Relaxed structures: Fm-3m NdSe(100) on Cmcm LaRh(010)

8 cells of NdSe(100) on 9 of LaRh(010), with [010] along [100]; the film is strained by +3.2% and −0.1% in the plane and −0.1% along its normal. The learned potential PET-MAD placed the film on the substrate, for up to three pairs of terminations. DFT then relaxed up to 6 Å on each side of the interface, with the rest of the substrate held and the rest of the film rigid, and the same atoms of each slab alone.

The interface (36 La, 32 Nd, 36 Rh and 32 Se atoms), relaxed in r2SCAN+rVV10:
136
Lattice="11.8979 0 0 0 12.2935 0 0 0 34.56" pbc="T T F"
La 1.978 1.028 6.832
La 5.944 1.028 6.832
La 9.91 1.028 6.832
La 1.978 5.126 6.832
La 5.944 5.126 6.832
La 9.91 5.126 6.832
La 1.978 9.224 6.832
La 5.944 9.224 6.832
La 9.91 9.224 6.832
Rh 3.954 3.072 7.405
Rh 7.92 3.072 7.405
Rh 11.886 3.072 7.405
Rh 3.954 7.17 7.405
Rh 7.92 7.17 7.405
Rh 11.886 7.17 7.405
Rh 3.954 11.267 7.405
Rh 7.92 11.267 7.405
Rh 11.886 11.267 7.405
Rh 0 1.025 9.411
Rh 3.966 1.025 9.411
Rh 7.931 1.025 9.411
Rh 0 5.122 9.411
Rh 3.966 5.122 9.411
Rh 7.931 5.122 9.411
Rh 0 9.22 9.411
Rh 3.966 9.22 9.411
Rh 7.931 9.22 9.411
La 1.978 3.076 9.934
La 5.944 3.076 9.934
La 9.91 3.076 9.934
La 1.978 7.174 9.934
La 5.944 7.174 9.934
La 9.91 7.174 9.934
La 1.978 11.272 9.934
La 5.944 11.272 9.934
La 9.91 11.272 9.934
La 11.887 1.083 12.372
La 7.934 5.108 12.419
La 11.89 9.157 12.414
La 4.006 1.031 12.546
La 3.92 5.128 12.456
La 3.968 9.246 12.477
La 7.909 9.263 12.48
La 7.878 1.018 12.557
La 11.888 5.135 12.554
Rh 9.876 3.069 13.021
Rh 9.848 7.181 13.044
Rh 9.94 11.272 13.048
Rh 1.987 3.088 13.054
Rh 5.927 3.062 13.139
Rh 2.003 7.179 13.06
Rh 5.946 7.189 13.098
Rh 1.935 11.267 13.081
Rh 5.918 11.368 13.177
Rh 2.109 1.135 15.211
Rh 9.698 1.097 15.197
Rh 1.556 5.14 15.193
Rh 5.852 5.056 15.222
Rh 10.149 5.099 15.177
Rh 2.038 9.079 15.199
Rh 9.814 9.163 15.172
Rh 5.923 9.348 15.187
La 11.895 11.33 15.271
La 11.816 2.818 15.529
La 7.955 3.258 15.532
La 7.812 7.091 15.456
La 4.075 7.183 15.517
La 3.853 3.207 15.553
La 11.802 7.348 15.584
La 3.767 11.187 15.587
La 8.011 11.179 15.614
Rh 5.946 0.787 15.883
Se 5.664 1.735 18.264
Nd 11.601 4.856 18.343
Nd 2.635 1.549 18.42
Nd 8.714 1.528 18.41
Se 2.752 4.715 18.444
Nd 5.708 4.844 18.424
Se 8.621 4.719 18.493
Se 5.65 7.809 18.476
Nd 2.616 7.945 18.5
Nd 5.704 10.857 18.453
Se 11.631 1.735 18.558
Se 11.619 7.813 18.616
Nd 8.716 7.956 18.565
Nd 11.587 10.809 18.592
Se 2.72 10.91 18.578
Se 8.633 10.898 18.625
Se 2.685 1.675 21.45
Nd 5.657 1.704 21.406
Se 8.634 1.678 21.434
Se 11.608 4.759 21.409
Nd 11.614 1.709 21.5
Nd 2.695 4.738 21.451
Nd 8.628 4.741 21.47
Se 5.663 4.754 21.463
Se 2.678 7.834 21.47
Nd 5.65 7.8 21.464
Se 8.628 7.831 21.489
Nd 11.607 7.801 21.531
Nd 2.691 10.92 21.509
Se 5.659 10.903 21.453
Nd 8.625 10.919 21.54
Se 11.606 10.903 21.492
Se 5.654 1.682 24.43
Se 11.603 1.682 24.43
Se 2.679 4.755 24.43
Se 8.628 4.755 24.43
Se 5.654 7.828 24.43
Se 11.603 7.828 24.43
Se 2.679 10.902 24.43
Se 8.628 10.902 24.43
Nd 2.68 1.683 24.47
Nd 8.629 1.683 24.47
Nd 5.654 4.757 24.47
Nd 11.604 4.757 24.47
Nd 2.68 7.83 24.47
Nd 8.629 7.83 24.47
Nd 5.654 10.903 24.47
Nd 11.604 10.903 24.47
Nd 5.651 1.686 27.332
Nd 11.6 1.686 27.332
Nd 2.676 4.759 27.332
Nd 8.625 4.759 27.332
Nd 5.651 7.832 27.332
Nd 11.6 7.832 27.332
Nd 2.676 10.906 27.332
Nd 8.625 10.906 27.332
Se 2.677 1.686 27.638
Se 8.626 1.686 27.638
Se 5.652 4.759 27.638
Se 11.601 4.759 27.638
Se 2.677 7.833 27.638
Se 8.626 7.833 27.638
Se 5.652 10.906 27.638
Se 11.601 10.906 27.638

The strained slab of Fm-3m NdSe(100) alone (32 Nd and 32 Se atoms), relaxed in r2SCAN+rVV10:
64
Lattice="11.8979 0 0 0 12.2935 0 0 0 23.04" pbc="T T F"
Se 5.622 1.696 6.934
Se 11.571 1.697 6.933
Se 2.648 4.77 6.934
Se 8.597 4.77 6.933
Se 5.622 7.843 6.933
Se 11.571 7.843 6.935
Se 2.648 10.917 6.933
Se 8.597 10.916 6.934
Nd 2.647 1.697 7.287
Nd 8.597 1.697 7.287
Nd 5.622 4.77 7.287
Nd 11.571 4.769 7.287
Nd 2.648 7.843 7.287
Nd 8.596 7.843 7.287
Nd 5.622 10.916 7.287
Nd 11.571 10.917 7.287
Nd 5.623 1.695 9.992
Nd 11.572 1.695 9.991
Nd 2.649 4.768 9.992
Nd 8.598 4.768 9.992
Nd 5.623 7.842 9.992
Nd 11.572 7.841 9.993
Nd 2.649 10.915 9.992
Nd 8.598 10.916 9.992
Se 2.649 1.694 10.125
Se 8.598 1.695 10.125
Se 5.623 4.768 10.125
Se 11.572 4.768 10.125
Se 2.649 7.841 10.125
Se 8.598 7.842 10.125
Se 5.623 10.915 10.125
Se 11.572 10.915 10.125
Se 5.624 1.692 13.012
Se 11.573 1.692 13.012
Se 2.65 4.765 13.012
Se 8.599 4.765 13.012
Se 5.624 7.839 13.012
Se 11.573 7.839 13.012
Se 2.65 10.912 13.012
Se 8.599 10.912 13.012
Nd 2.651 1.693 13.052
Nd 8.599 1.693 13.052
Nd 5.625 4.767 13.052
Nd 11.574 4.767 13.052
Nd 2.651 7.84 13.052
Nd 8.599 7.84 13.052
Nd 5.625 10.914 13.052
Nd 11.574 10.914 13.052
Nd 5.621 1.696 15.915
Nd 11.57 1.696 15.915
Nd 2.647 4.769 15.915
Nd 8.596 4.769 15.915
Nd 5.621 7.843 15.915
Nd 11.57 7.843 15.915
Nd 2.647 10.916 15.915
Nd 8.596 10.916 15.915
Se 2.648 1.696 16.22
Se 8.597 1.696 16.22
Se 5.622 4.769 16.22
Se 11.571 4.769 16.22
Se 2.648 7.843 16.22
Se 8.597 7.843 16.22
Se 5.622 10.916 16.22
Se 11.571 10.916 16.22
